Relaxed structures from a DFT study of C on O's site next to C on O's site in HfZrO4 (Pc); polar orthorhombic phase, Hf and Zr in alternate (001) planes, at a 3-fold site of O

They can include metastable forms, forms that only their symmetry keeps from distorting, and reference structures, such as a clean host or a free molecule. Many lattices were held, and may come from another functional. Learned potentials proposed many of the starting structures, and made any amorphous part.

A supercell with the defect (2 C, 16 Hf, 62 O and 16 Zr atoms, charge +2), relaxed in r2SCAN:
96
Lattice="10.5309 0 -0.0159 -0.0154 5.0511 10.1562 5.2654 -10.1022 -0.008" pbc="T T T"
Hf 5.445 -8.944 0.008
Hf 8.064 -6.223 0.004
Hf 10.673 -3.889 0.014
Hf 2.822 -1.139 0
O 11.938 -5.303 1.215
O 4.055 -4.888 1.205
O 6.667 -0.205 1.229
O 4.049 0.211 1.249
O 6.678 -5.235 1.258
O 9.313 -4.874 1.272
O 1.429 -0.218 1.296
O 9.315 0.175 1.252
O 5.979 -7.992 1.842
O 11.214 -7.963 1.809
O 8.577 -7.224 1.833
O 13.865 -7.235 1.765
O 5.94 -2.898 1.827
O 3.386 -2.19 1.764
O 8.591 -2.179 1.805
O 11.254 -2.924 1.871
Zr 13.068 -3.957 2.351
Zr 5.152 -1.129 2.416
Zr 5.122 -6.265 2.491
Zr 10.381 -6.246 2.529
Zr 7.738 -3.879 2.529
Zr 10.369 -1.198 2.534
Zr 7.756 1.183 2.512
Zr 2.479 1.169 2.561
O 3.923 -4.976 3.723
O 6.549 -5.328 3.812
O 11.796 -5.178 3.779
O 9.124 -4.864 3.821
O 6.487 -0.224 3.794
O 3.93 0.07 3.832
O 9.114 0.175 3.813
O 1.21 -0.214 3.888
O 12.454 -7.909 4.326
O 15.088 -7.25 4.338
O 7.02 -2.824 4.332
O 9.82 -7.249 4.357
O 9.806 -2.219 4.36
O 1.967 2.089 4.446
C 12.834 -2.919 4.537
C 3.544 -2.796 4.466
Hf 13.342 -6.224 5.046
Hf 8.093 -6.262 5.073
Hf 5.505 -4.035 5.091
Hf 10.664 -3.913 5.08
Hf 8.061 -1.178 5.068
Hf 5.492 1.184 5.058
Hf 10.647 1.2 5.094
Hf 2.732 -0.798 5.298
O 6.68 -5.243 6.332
O 11.949 -5.222 6.304
O 9.315 -4.859 6.326
O 14.571 -4.876 6.314
O 6.667 -0.189 6.321
O 9.283 0.183 6.338
O 11.863 -0.067 6.443
O 4.054 0.313 6.37
O 5.9 -2.883 6.836
O 11.2 -2.856 6.87
O 8.555 -2.17 6.879
O 0.664 2.219 6.923
O 5.961 2.183 6.866
O 3.299 2.943 6.941
O 8.575 2.884 6.868
O 3.271 -1.993 7.03
Zr 10.389 -6.222 7.607
Zr 15.603 -6.224 7.624
Zr 7.725 -3.858 7.627
Zr 12.997 -3.829 7.575
Zr 10.333 -1.174 7.643
Zr 7.726 1.192 7.609
Zr 5.12 -1.183 7.651
Zr 2.45 1.297 7.739
O 6.487 -5.239 8.901
O 11.765 -5.215 8.857
O 9.128 -4.831 8.882
O 14.375 -4.833 8.875
O 6.488 -0.174 8.898
O 11.725 -0.164 8.91
O 3.859 0.213 8.897
O 9.097 0.202 8.907
O 7.153 -2.853 9.429
O 12.416 -2.861 9.411
O 9.782 -2.172 9.447
O 7.154 2.21 9.431
O 4.53 2.88 9.426
O 4.563 -2.184 9.471
O 1.887 2.197 9.533
O 9.795 2.869 9.451
Hf 10.697 -3.856 10.112
Hf 13.331 -1.191 10.082
Hf 5.432 1.192 10.133
Hf 8.072 3.886 10.128

A supercell with the defect (2 C, 16 Hf, 62 O and 16 Zr atoms, charge +2), relaxed in HSE06:
96
Lattice="10.5309 0 -0.0159 -0.0154 5.0511 10.1562 5.2654 -10.1022 -0.008" pbc="T T T"
Hf 5.441 -8.938 0.017
Hf 8.061 -6.225 0.014
Hf 10.669 -3.885 0.024
Hf 2.82 -1.144 0.013
O 11.947 -5.292 1.219
O 4.062 -4.895 1.213
O 6.678 -0.192 1.236
O 6.686 -5.223 1.267
O 9.322 -4.885 1.278
O 1.44 -0.206 1.306
O 4.061 0.202 1.252
O 9.326 0.163 1.26
O 5.991 -7.974 1.829
O 11.228 -7.947 1.794
O 13.878 -7.251 1.751
O 8.589 -7.24 1.819
O 5.956 -2.876 1.81
O 3.401 -2.203 1.758
O 8.605 -2.196 1.794
O 11.269 -2.91 1.861
Zr 13.07 -3.962 2.355
Zr 5.157 -1.12 2.415
Zr 5.117 -6.268 2.504
Zr 10.378 -6.249 2.537
Zr 7.732 -3.877 2.539
Zr 10.364 -1.205 2.545
Zr 7.756 1.187 2.521
Zr 2.475 1.172 2.569
O 3.905 -4.99 3.723
O 6.535 -5.315 3.819
O 11.78 -5.17 3.778
O 9.11 -4.875 3.824
O 6.475 -0.21 3.794
O 3.917 0.058 3.83
O 9.101 0.161 3.815
O 1.2 -0.207 3.897
O 12.446 -7.898 4.311
O 9.81 -7.259 4.341
O 15.078 -7.265 4.321
O 7.011 -2.814 4.317
O 9.8 -2.231 4.345
O 1.956 2.103 4.426
C 12.83 -2.92 4.528
C 3.538 -2.812 4.472
Hf 8.092 -6.266 5.081
Hf 13.341 -6.227 5.055
Hf 5.511 -4.03 5.111
Hf 10.66 -3.913 5.089
Hf 8.059 -1.182 5.078
Hf 5.492 1.191 5.066
Hf 10.648 1.206 5.104
Hf 2.733 -0.802 5.306
O 6.695 -5.226 6.341
O 11.96 -5.21 6.309
O 9.328 -4.872 6.334
O 14.583 -4.887 6.321
O 6.679 -0.175 6.326
O 9.294 0.172 6.344
O 4.064 0.297 6.37
O 11.878 -0.054 6.451
O 5.915 -2.867 6.829
O 11.212 -2.839 6.856
O 8.567 -2.185 6.866
O 0.677 2.238 6.91
O 5.972 2.2 6.853
O 3.311 2.925 6.927
O 8.588 2.869 6.856
O 3.286 -2.008 7.015
Zr 10.385 -6.224 7.617
Zr 15.601 -6.228 7.637
Zr 7.725 -3.85 7.642
Zr 12.992 -3.826 7.579
Zr 10.332 -1.174 7.65
Zr 7.721 1.195 7.617
Zr 5.113 -1.185 7.659
Zr 2.448 1.301 7.749
O 6.472 -5.226 8.907
O 11.749 -5.201 8.86
O 9.112 -4.844 8.887
O 14.359 -4.845 8.877
O 6.472 -0.16 8.9
O 11.709 -0.15 8.913
O 3.842 0.201 8.899
O 9.082 0.191 8.909
O 7.143 -2.841 9.417
O 12.405 -2.847 9.391
O 9.771 -2.182 9.429
O 7.142 2.223 9.414
O 4.517 2.867 9.41
O 9.784 2.859 9.437
O 4.553 -2.194 9.455
O 1.875 2.211 9.517
Hf 10.696 -3.847 10.117
Hf 13.33 -1.196 10.09
Hf 5.43 1.198 10.141
Hf 8.071 3.881 10.136

A supercell with the defect (2 C, 16 Hf, 62 O and 16 Zr atoms, charge +2), relaxed in PBEsol:
96
Lattice="10.5309 0 -0.0159 -0.0154 5.0511 10.1562 5.2654 -10.1022 -0.008" pbc="T T T"
Hf 5.446 -8.943 0.006
Hf 8.064 -6.223 0.003
Hf 10.674 -3.889 0.013
Hf 2.824 -1.139 0
O 11.936 -5.302 1.222
O 4.055 -4.887 1.212
O 6.67 -0.202 1.234
O 6.678 -5.232 1.265
O 9.313 -4.875 1.279
O 1.431 -0.217 1.304
O 4.05 0.212 1.254
O 9.317 0.175 1.26
O 5.987 -7.985 1.837
O 11.221 -7.959 1.805
O 8.583 -7.229 1.829
O 13.872 -7.238 1.762
O 5.948 -2.891 1.822
O 3.392 -2.192 1.772
O 8.598 -2.184 1.801
O 11.26 -2.918 1.867
Zr 13.064 -3.955 2.354
Zr 5.154 -1.124 2.413
Zr 5.12 -6.263 2.488
Zr 10.379 -6.245 2.527
Zr 7.736 -3.88 2.528
Zr 10.367 -1.196 2.533
Zr 7.754 1.183 2.512
Zr 2.478 1.167 2.56
O 3.924 -4.969 3.726
O 6.549 -5.329 3.813
O 11.796 -5.179 3.782
O 9.122 -4.864 3.824
O 6.487 -0.224 3.795
O 3.93 0.062 3.833
O 9.113 0.177 3.816
O 1.207 -0.215 3.89
O 12.456 -7.911 4.322
O 9.82 -7.248 4.349
O 15.089 -7.245 4.329
O 7.018 -2.824 4.325
O 9.802 -2.217 4.353
O 1.969 2.086 4.439
C 12.803 -2.929 4.538
C 3.527 -2.824 4.48
Hf 13.342 -6.223 5.045
Hf 8.094 -6.262 5.071
Hf 5.506 -4.033 5.09
Hf 10.662 -3.911 5.079
Hf 8.063 -1.177 5.067
Hf 5.492 1.183 5.057
Hf 10.649 1.201 5.092
Hf 2.732 -0.809 5.297
O 6.678 -5.243 6.339
O 11.947 -5.222 6.311
O 9.312 -4.862 6.334
O 14.569 -4.874 6.323
O 6.669 -0.187 6.328
O 9.284 0.182 6.345
O 11.864 -0.068 6.45
O 4.056 0.307 6.376
O 5.909 -2.878 6.833
O 11.202 -2.853 6.87
O 8.56 -2.174 6.876
O 0.669 2.223 6.917
O 5.964 2.186 6.863
O 3.304 2.936 6.937
O 8.579 2.881 6.864
O 3.278 -2.002 7.022
Zr 10.386 -6.221 7.606
Zr 15.601 -6.222 7.622
Zr 7.722 -3.859 7.625
Zr 12.992 -3.832 7.572
Zr 5.118 -1.181 7.647
Zr 10.329 -1.173 7.643
Zr 7.723 1.191 7.607
Zr 2.447 1.295 7.734
O 6.486 -5.24 8.905
O 11.764 -5.215 8.86
O 9.126 -4.831 8.885
O 14.373 -4.832 8.878
O 6.486 -0.175 8.901
O 11.723 -0.164 8.912
O 3.857 0.213 8.899
O 9.094 0.202 8.91
O 7.155 -2.856 9.423
O 12.417 -2.861 9.403
O 9.782 -2.17 9.442
O 7.155 2.208 9.423
O 4.531 2.884 9.424
O 9.796 2.87 9.442
O 4.564 -2.181 9.464
O 1.889 2.195 9.528
Hf 10.699 -3.854 10.11
Hf 13.333 -1.189 10.082
Hf 5.433 1.193 10.131
Hf 8.075 3.885 10.126

A supercell with the defect (2 C, 16 Hf, 62 O and 16 Zr atoms, charge +2), relaxed in RPBE:
96
Lattice="10.5309 0 -0.0159 -0.0154 5.0511 10.1562 5.2654 -10.1022 -0.008" pbc="T T T"
Hf 5.447 -8.947 -0.001
Hf 8.065 -6.223 -0.005
Hf 10.675 -3.891 0.004
O 11.925 -5.314 1.215
O 4.044 -4.881 1.201
O 6.654 -0.219 1.225
O 4.035 0.223 1.248
O 9.302 0.185 1.25
O 6.666 -5.248 1.253
O 9.301 -4.864 1.269
O 1.417 -0.231 1.29
O 11.203 -7.974 1.829
O 13.856 -7.228 1.785
O 3.371 -2.179 1.784
O 8.579 -2.17 1.823
O 5.97 -8.005 1.863
O 8.566 -7.216 1.854
O 5.923 -2.916 1.854
O 11.242 -2.934 1.892
Zr 13.062 -3.953 2.348
Zr 5.144 -1.135 2.412
Zr 5.12 -6.264 2.478
Zr 10.377 -6.242 2.519
Zr 7.735 -3.884 2.518
Zr 10.365 -1.197 2.522
Zr 7.749 1.178 2.501
Zr 2.478 1.16 2.553
O 3.933 -4.958 3.713
O 6.558 -5.342 3.8
O 11.808 -5.189 3.772
O 9.13 -4.848 3.811
O 6.491 -0.244 3.788
O 3.94 0.069 3.826
O 9.122 0.191 3.804
O 1.215 -0.231 3.872
O 12.476 -7.932 4.341
O 7.033 -2.836 4.339
O 9.842 -7.226 4.37
O 15.111 -7.223 4.355
O 9.821 -2.195 4.374
C 12.823 -2.932 4.543
C 3.543 -2.802 4.462
O 1.992 2.061 4.465
Hf 13.342 -6.223 5.039
Hf 8.093 -6.261 5.065
Hf 5.499 -4.03 5.071
Hf 10.669 -3.906 5.067
Hf 8.062 -1.175 5.06
Hf 5.491 1.181 5.05
Hf 10.647 1.198 5.081
Hf 2.729 -0.807 5.285
O 6.664 -5.255 6.326
O 11.937 -5.231 6.301
O 14.558 -4.861 6.312
O 9.299 -4.844 6.321
O 6.653 -0.199 6.32
O 9.27 0.197 6.336
O 11.848 -0.084 6.437
O 4.042 0.323 6.37
O 5.893 -2.887 6.842
O 11.195 -2.864 6.886
O 8.546 -2.158 6.897
O 0.654 2.206 6.94
O 5.95 2.176 6.885
O 8.563 2.9 6.891
O 3.266 -1.992 7.039
O 3.289 2.957 6.964
Zr 10.387 -6.212 7.594
Zr 15.604 -6.218 7.612
Zr 7.719 -3.861 7.611
Zr 12.999 -3.833 7.564
Zr 5.12 -1.179 7.642
Zr 10.329 -1.172 7.635
Zr 7.723 1.19 7.6
Zr 2.447 1.29 7.724
O 11.78 -5.23 8.847
O 6.499 -5.253 8.889
O 9.14 -4.813 8.87
O 14.39 -4.816 8.866
O 6.5 -0.188 8.889
O 11.737 -0.18 8.9
O 3.871 0.229 8.887
O 9.108 0.216 8.897
O 7.172 -2.875 9.439
O 12.439 -2.885 9.426
O 7.177 2.186 9.449
O 4.557 2.908 9.446
O 4.585 -2.163 9.485
O 9.804 -2.151 9.464
O 1.912 2.173 9.547
O 9.819 2.892 9.465
Hf 10.699 -3.86 10.105
Hf 13.332 -1.188 10.074
Hf 5.433 1.192 10.124
Hf 2.81 3.914 10.142
Hf 8.074 3.888 10.117
